Computed properties of Ca6TiS8 (Fm-3m)

Ca6TiS8 was modelled from Ca6HfS8 (Fm-3m; itself a constructed crystal) by replacing Hf by Ti.

How was it computed?
The geometry is from r2SCAN (500 eV cutoff) under symmetry constraints. Single-point runs followed with the hybrid HSE06.

Computing times, on virtual CPUs of a shared AMD EPYC server
Method | k-points | One run
r2SCAN | 4×4×4 | 46 s on 1 CPU
HISS+SOC | 2×2×2 | 2.4 min on 2 CPUs
HSE06 | 2×2×2 | 35 s on 1 CPU
One run is the wall time to compute the 15-atom cell from scratch, at fixed geometry with those k-points, plus any analysis of its bands, orbitals and charges, which differs between methods.

The formation energy's elemental references include the S8 molecule. For the thermal conductivity, force constants were fitted to randomly displaced supercells, with k-meshes of their own, for the phonons' Boltzmann equation with three-phonon, four-phonon and isotope scattering. The crystal is perfect, ordered and at its 0 K volume, and conduction and scattering by electrons are left out. With r2SCAN or PBEsol, half of about 90 measured crystals came within a fifth and nine in ten within a factor of 2, not counting the softest and most anharmonic, for which no value is given. Heat that tunnels between modes is added, by Wigner's formula. A learned potential lacks long-range dipole forces, and is typically 10 to 25% from DFT.

Where are the atoms?
data_Ca6TiS8
_symmetry_space_group_name_H-M 'Fm-3m'
_symmetry_Int_Tables_number 225
_cell_length_a 11.238
_cell_length_b 11.238
_cell_length_c 11.238
_cell_angle_alpha 90
_cell_angle_beta 90
_cell_angle_gamma 90
loop_
_atom_site_label
_atom_site_fract_x
_atom_site_fract_y
_atom_site_fract_z
S1 0.25 0.25 0.25
S2 0 0 0.2222
Ca1 0 0.25 0.25
Ti1 0 0 0

What is known of its stability?
At 0 K, r2SCAN finds no imaginary vibration at the zone centre.

What does the calculation predict?
Band gap (eV): r2SCAN gives 1.74, HSE06 gives 2.53
Formation energy (eV/atom): r2SCAN gives −2.265
Volume per atom (Å³): r2SCAN gives 23.66
Mean lattice thermal conductivity at 300 K (W/(m K)): r2SCAN gives 5.69

In r2SCAN the gap is direct; the valence edge is mainly S p; the conduction edge is mainly Ti d.